Relaxed structures from a DFT study of AlMe3 adsorbed on Si(100)-(2×1), with one Cl on each dimer atom

They can include metastable forms and reference structures, such as a clean host or a free molecule. Learned potentials proposed many of the starting structures, and made any amorphous part.

A slab (AlC3Cl8H25Si56), relaxed in r2SCAN+rVV10 with the first 32 atoms held:
93
Lattice="10.8715 0 0 0 10.8715 0 0 0 32" pbc="T T F"
H 0.805 0.805 5.004
H 6.24 0.804 5
H 1.913 1.913 5.004
H 7.35 1.914 5
H 3.523 3.523 5.004
H 8.958 3.522 5
H 4.63 4.63 5.004
H 10.068 4.632 5
H 0.804 6.24 5
H 6.241 6.241 5.004
H 7.348 7.348 5.004
H 1.914 7.35 5
H 3.522 8.958 5
H 8.959 8.959 5.004
H 4.632 10.068 5
H 10.066 10.066 5.004
Si 0 0 5.927
Si 5.436 0 5.927
Si 2.718 2.718 5.927
Si 8.154 2.718 5.927
Si 0 5.436 5.927
Si 5.436 5.436 5.927
Si 2.718 8.154 5.927
Si 8.154 8.154 5.927
Si 4.077 1.359 7.286
Si 9.513 1.359 7.286
Si 1.359 4.077 7.286
Si 6.795 4.077 7.286
Si 4.077 6.795 7.286
Si 9.513 6.795 7.286
Si 1.359 9.513 7.286
Si 6.795 9.513 7.286
Si 8.132 0.022 8.644
Si 5.459 2.695 8.642
Si 10.85 2.74 8.644
Si 8.176 5.414 8.642
Si 2.696 5.458 8.643
Si 0.021 8.133 8.643
Si 5.414 8.176 8.644
Si 2.74 10.85 8.642
Si 1.358 1.356 9.921
Si 4.078 4.076 9.92
Si 6.798 6.796 9.922
Si 9.512 9.513 9.925
Si 6.795 1.359 10.079
Si 9.511 4.077 10.078
Si 1.358 6.796 10.076
Si 4.077 9.515 10.078
Si 0 0 11.247
Si 2.72 2.714 11.24
Si 5.44 5.434 11.24
Si 8.155 8.154 11.248
Si 5.436 0.001 11.477
Si 8.153 2.718 11.477
Si 10.868 5.439 11.472
Si 2.715 8.157 11.472
Si 9.578 1.294 12.728
Si 4.01 1.425 12.729
Si 1.419 4.005 12.712
Si 6.729 4.144 12.729
Si 4.147 6.734 12.713
Si 9.448 6.862 12.731
Si 6.86 9.447 12.728
Si 1.292 9.578 12.73
Si 2.214 0.502 13.943
Si 0.505 2.215 13.941
Si 4.931 3.223 13.943
Si 3.22 4.932 13.905
Si 7.652 5.94 13.944
Si 5.938 7.65 13.941
Si 10.368 8.658 13.949
Si 8.656 10.369 13.943
Cl 2.645 5.507 15.818
Cl 2.71 0.007 15.877
Cl 8.153 0.002 15.873
Cl 0.023 2.726 15.873
Cl 5.406 2.749 15.887
Cl 8.147 5.443 15.877
Cl 5.424 8.143 15.871
Cl 10.865 8.169 15.884
H 5.581 5.62 17.632
H 2.849 2.537 17.753
H 2.54 7.362 18.445
H 1.141 6.284 18.526
Al 3.332 4.902 18.632
C 5.268 5.188 18.588
C 2.603 3.086 18.667
H 5.848 4.273 18.728
H 1.517 3.054 18.782
C 2.154 6.447 18.905
H 5.582 5.901 19.358
H 3.036 2.507 19.49
H 2.054 6.658 19.976

A slab (AlC3Cl8H25Si56), relaxed in r2SCAN+rVV10 with the first 32 atoms held:
93
Lattice="10.8715 0 0 0 10.8715 0 0 0 32" pbc="T T F"
H 0.805 0.805 5.004
H 6.24 0.804 5
H 1.913 1.913 5.004
H 7.35 1.914 5
H 3.523 3.523 5.004
H 8.958 3.522 5
H 4.63 4.63 5.004
H 10.068 4.632 5
H 0.804 6.24 5
H 6.241 6.241 5.004
H 7.348 7.348 5.004
H 1.914 7.35 5
H 3.522 8.958 5
H 8.959 8.959 5.004
H 4.632 10.068 5
H 10.066 10.066 5.004
Si 0 0 5.927
Si 5.436 0 5.927
Si 2.718 2.718 5.927
Si 8.154 2.718 5.927
Si 0 5.436 5.927
Si 5.436 5.436 5.927
Si 2.718 8.154 5.927
Si 8.154 8.154 5.927
Si 4.077 1.359 7.286
Si 9.513 1.359 7.286
Si 1.359 4.077 7.286
Si 6.795 4.077 7.286
Si 4.077 6.795 7.286
Si 9.513 6.795 7.286
Si 1.359 9.513 7.286
Si 6.795 9.513 7.286
Si 8.132 0.022 8.643
Si 5.458 2.696 8.642
Si 10.85 2.74 8.643
Si 8.176 5.414 8.642
Si 2.696 5.458 8.643
Si 0.022 8.132 8.642
Si 5.414 8.176 8.643
Si 2.739 10.851 8.642
Si 1.359 1.359 9.923
Si 4.077 4.075 9.921
Si 6.796 6.794 9.921
Si 9.515 9.513 9.921
Si 6.795 1.361 10.077
Si 9.512 4.077 10.078
Si 1.358 6.795 10.077
Si 4.076 9.514 10.076
Si 0.001 0 11.246
Si 2.718 2.717 11.245
Si 5.438 5.432 11.241
Si 8.157 8.152 11.241
Si 5.433 0.003 11.472
Si 8.154 2.719 11.476
Si -0.001 5.436 11.476
Si 2.715 8.156 11.472
Si 9.579 1.294 12.725
Si 4.01 1.425 12.729
Si 1.424 4.011 12.725
Si 6.727 4.142 12.729
Si 4.138 6.725 12.715
Si 9.448 6.862 12.728
Si 6.865 9.452 12.715
Si 1.294 9.58 12.728
Si 2.215 0.503 13.947
Si 0.503 2.215 13.941
Si 4.931 3.221 13.943
Si 3.22 4.933 13.938
Si 7.65 5.94 13.941
Si 5.941 7.649 13.909
Si 10.37 8.659 13.943
Si 8.657 10.369 13.938
Cl 5.389 8.201 15.833
Cl 2.711 0.007 15.88
Cl 0 2.719 15.871
Cl 5.425 2.725 15.877
Cl 2.719 5.445 15.867
Cl 8.121 5.47 15.887
Cl 10.865 8.164 15.876
Cl 8.145 10.869 15.868
H 5.176 5.299 17.628
H 8.3 8.395 17.621
C 5.633 5.543 18.592
C 8.053 7.949 18.589
H 3.824 8.529 18.597
H 5.079 9.775 18.59
H 6.467 4.851 18.729
H 8.741 7.112 18.735
Al 6.168 7.425 18.651
C 4.808 8.795 18.994
H 8.288 8.709 19.34
H 4.879 5.312 19.351
H 4.678 8.933 20.075

A slab (AlC3Cl8H25Si56), relaxed in r2SCAN+rVV10 with the first 32 atoms held:
93
Lattice="10.8715 0 0 0 10.8715 0 0 0 32" pbc="T T F"
H 0.805 0.805 5.004
H 6.24 0.804 5
H 1.913 1.913 5.004
H 7.35 1.914 5
H 3.523 3.523 5.004
H 8.958 3.522 5
H 4.63 4.63 5.004
H 10.068 4.632 5
H 0.804 6.24 5
H 6.241 6.241 5.004
H 7.348 7.348 5.004
H 1.914 7.35 5
H 3.522 8.958 5
H 8.959 8.959 5.004
H 4.632 10.068 5
H 10.066 10.066 5.004
Si 0 0 5.927
Si 5.436 0 5.927
Si 2.718 2.718 5.927
Si 8.154 2.718 5.927
Si 0 5.436 5.927
Si 5.436 5.436 5.927
Si 2.718 8.154 5.927
Si 8.154 8.154 5.927
Si 4.077 1.359 7.286
Si 9.513 1.359 7.286
Si 1.359 4.077 7.286
Si 6.795 4.077 7.286
Si 4.077 6.795 7.286
Si 9.513 6.795 7.286
Si 1.359 9.513 7.286
Si 6.795 9.513 7.286
Si 8.132 0.022 8.643
Si 5.459 2.695 8.642
Si 10.85 2.74 8.644
Si 8.176 5.414 8.641
Si 2.696 5.458 8.642
Si 0.021 8.133 8.643
Si 5.414 8.177 8.643
Si 2.74 10.85 8.641
Si 1.359 1.357 9.921
Si 4.078 4.076 9.92
Si 6.799 6.797 9.92
Si 9.512 9.513 9.924
Si 6.796 1.36 10.079
Si 9.511 4.078 10.078
Si 1.358 6.795 10.075
Si 4.077 9.516 10.077
Si -0.001 0.001 11.246
Si 2.721 2.715 11.24
Si 5.442 5.435 11.237
Si 8.155 8.154 11.248
Si 5.437 0.002 11.477
Si 8.154 2.719 11.477
Si 10.868 5.439 11.473
Si 2.715 8.158 11.469
Si 9.579 1.295 12.729
Si 4.011 1.426 12.729
Si 1.42 4.006 12.712
Si 6.729 4.146 12.727
Si 4.15 6.736 12.707
Si 9.448 6.862 12.732
Si 6.86 9.447 12.728
Si 1.291 9.578 12.726
Si 2.216 0.499 13.94
Si 0.507 2.215 13.942
Si 4.931 3.226 13.943
Si 3.221 4.937 13.9
Si 7.651 5.939 13.945
Si 5.938 7.649 13.94
Si 10.367 8.66 13.947
Si 8.656 10.371 13.942
Cl 2.646 5.551 15.802
Cl 8.157 0.007 15.872
Cl 0.029 2.727 15.877
Cl 5.417 2.752 15.885
Cl 8.134 5.443 15.881
Cl 5.431 8.131 15.873
Cl 10.858 8.173 15.884
Cl 2.718 10.858 15.867
H 2.813 2.492 17.48
H 5.461 5.167 17.921
H 0.566 5.548 18.239
C 2.784 2.843 18.516
H 1.598 6.961 18.493
Al 3.008 4.785 18.592
H 4.802 6.649 18.608
C 4.802 5.561 18.7
C 1.426 5.926 18.801
H 1.828 2.509 18.929
H 3.581 2.307 19.041
H 5.283 5.318 19.654
H 1.116 5.96 19.852

A slab (AlC3Cl8H25Si56), relaxed in r2SCAN+rVV10 with the first 32 atoms held:
93
Lattice="10.8715 0 0 0 10.8715 0 0 0 32" pbc="T T F"
H 0.805 0.805 5.004
H 6.24 0.804 5
H 1.913 1.913 5.004
H 7.35 1.914 5
H 3.523 3.523 5.004
H 8.958 3.522 5
H 4.63 4.63 5.004
H 10.068 4.632 5
H 0.804 6.24 5
H 6.241 6.241 5.004
H 7.348 7.348 5.004
H 1.914 7.35 5
H 3.522 8.958 5
H 8.959 8.959 5.004
H 4.632 10.068 5
H 10.066 10.066 5.004
Si 0 0 5.927
Si 5.436 0 5.927
Si 2.718 2.718 5.927
Si 8.154 2.718 5.927
Si 0 5.436 5.927
Si 5.436 5.436 5.927
Si 2.718 8.154 5.927
Si 8.154 8.154 5.927
Si 4.077 1.359 7.286
Si 9.513 1.359 7.286
Si 1.359 4.077 7.286
Si 6.795 4.077 7.286
Si 4.077 6.795 7.286
Si 9.513 6.795 7.286
Si 1.359 9.513 7.286
Si 6.795 9.513 7.286
Si 8.132 0.022 8.643
Si 5.459 2.696 8.642
Si 10.85 2.74 8.643
Si 8.175 5.415 8.642
Si 2.697 5.458 8.642
Si 0.021 8.133 8.643
Si 5.414 8.176 8.644
Si 2.74 10.849 8.641
Si 1.358 1.355 9.92
Si 4.077 4.076 9.92
Si 6.796 6.795 9.923
Si 9.513 9.514 9.924
Si 6.796 1.36 10.079
Si 9.511 4.078 10.077
Si 1.36 6.796 10.076
Si 4.077 9.516 10.077
Si 0 0.001 11.247
Si 2.72 2.712 11.239
Si 5.438 5.433 11.242
Si 8.155 8.154 11.246
Si 5.436 0.003 11.477
Si 8.154 2.719 11.477
Si 10.87 5.439 11.47
Si 2.716 8.159 11.472
Si 9.581 1.297 12.728
Si 4.011 1.427 12.73
Si 1.421 4.006 12.709
Si 6.729 4.144 12.729
Si 4.149 6.739 12.715
Si 9.45 6.863 12.727
Si 6.862 9.45 12.726
Si 1.294 9.581 12.729
Si 2.216 0.505 13.945
Si 0.507 2.218 13.943
Si 4.93 3.227 13.944
Si 3.22 4.936 13.903
Si 7.655 5.94 13.94
Si 5.944 7.65 13.936
Si 10.368 8.66 13.944
Si 8.657 10.372 13.941
Cl 2.604 5.434 15.821
Cl 2.713 0.002 15.876
Cl 8.15 0 15.871
Cl 0.016 2.721 15.876
Cl 5.397 2.762 15.891
Cl 8.154 5.444 15.873
Cl 5.423 8.13 15.868
Cl 10.859 8.171 15.882
H 2.651 8.242 17.486
H 5.685 5.538 17.709
C 3.062 8.011 18.475
H 0.913 5.294 18.578
H 3.963 8.618 18.593
H 1.993 3.9 18.684
C 5.195 5.374 18.674
Al 3.374 6.085 18.664
H 5.242 4.303 18.884
C 1.839 4.926 19.029
H 2.323 8.369 19.2
H 5.817 5.885 19.416
H 1.655 4.868 20.108

A slab (AlC3Cl8H25Si56), relaxed in r2SCAN+rVV10 with the first 32 atoms held:
93
Lattice="10.8715 0 0 0 10.8715 0 0 0 32" pbc="T T F"
H 0.805 0.805 5.004
H 6.24 0.804 5
H 1.913 1.913 5.004
H 7.35 1.914 5
H 3.523 3.523 5.004
H 8.958 3.522 5
H 4.63 4.63 5.004
H 10.068 4.632 5
H 0.804 6.24 5
H 6.241 6.241 5.004
H 7.348 7.348 5.004
H 1.914 7.35 5
H 3.522 8.958 5
H 8.959 8.959 5.004
H 4.632 10.068 5
H 10.066 10.066 5.004
Si 0 0 5.927
Si 5.436 0 5.927
Si 2.718 2.718 5.927
Si 8.154 2.718 5.927
Si 0 5.436 5.927
Si 5.436 5.436 5.927
Si 2.718 8.154 5.927
Si 8.154 8.154 5.927
Si 4.077 1.359 7.286
Si 9.513 1.359 7.286
Si 1.359 4.077 7.286
Si 6.795 4.077 7.286
Si 4.077 6.795 7.286
Si 9.513 6.795 7.286
Si 1.359 9.513 7.286
Si 6.795 9.513 7.286
Si 8.132 0.022 8.643
Si 5.458 2.696 8.642
Si 10.85 2.74 8.643
Si 8.177 5.414 8.643
Si 2.697 5.457 8.643
Si 0.022 8.133 8.643
Si 5.415 8.176 8.642
Si 2.74 10.849 8.643
Si 1.36 1.359 9.921
Si 4.078 4.076 9.922
Si 6.794 6.794 9.921
Si 9.512 9.514 9.923
Si 6.795 1.36 10.077
Si 9.514 4.077 10.078
Si 1.358 6.795 10.077
Si 4.077 9.512 10.078
Si -0.001 0.003 11.245
Si 2.716 2.718 11.243
Si 5.436 5.437 11.243
Si 8.152 8.154 11.243
Si 5.435 0.002 11.474
Si 8.152 2.72 11.475
Si 0.004 5.433 11.475
Si 2.721 8.15 11.474
Si 9.577 1.296 12.728
Si 4.011 1.427 12.725
Si 1.439 4.018 12.726
Si 6.727 4.144 12.726
Si 4.134 6.714 12.726
Si 9.446 6.859 12.721
Si 6.859 9.449 12.725
Si 1.296 9.579 12.722
Si 2.213 0.505 13.936
Si 0.507 2.222 13.931
Si 4.916 3.239 13.93
Si 7.65 5.94 13.939
Si 5.933 7.646 13.924
Si 10.367 8.659 13.929
Si 8.656 10.369 13.938
Si 3.21 4.943 13.981
C 2.789 5.353 15.771
H 1.997 6.105 15.805
Cl 2.702 0.008 15.877
Cl 0.036 2.744 15.871
Cl 5.401 2.748 15.881
Cl 8.15 5.456 15.876
Cl 5.411 8.13 15.866
Cl 10.856 8.149 15.869
Cl 8.162 10.863 15.876
H 2.45 4.437 16.261
H 3.687 5.735 16.264
H 2.55 8.099 17.677
Cl 0.126 5.481 18.432
H 2.857 3.275 18.633
Al 2.22 5.755 18.645
C 2.853 7.589 18.596
H 3.941 7.659 18.674
H 4.308 4.279 18.758
C 3.268 4.183 19.081
H 2.426 8.166 19.422
H 3.286 4.018 20.164
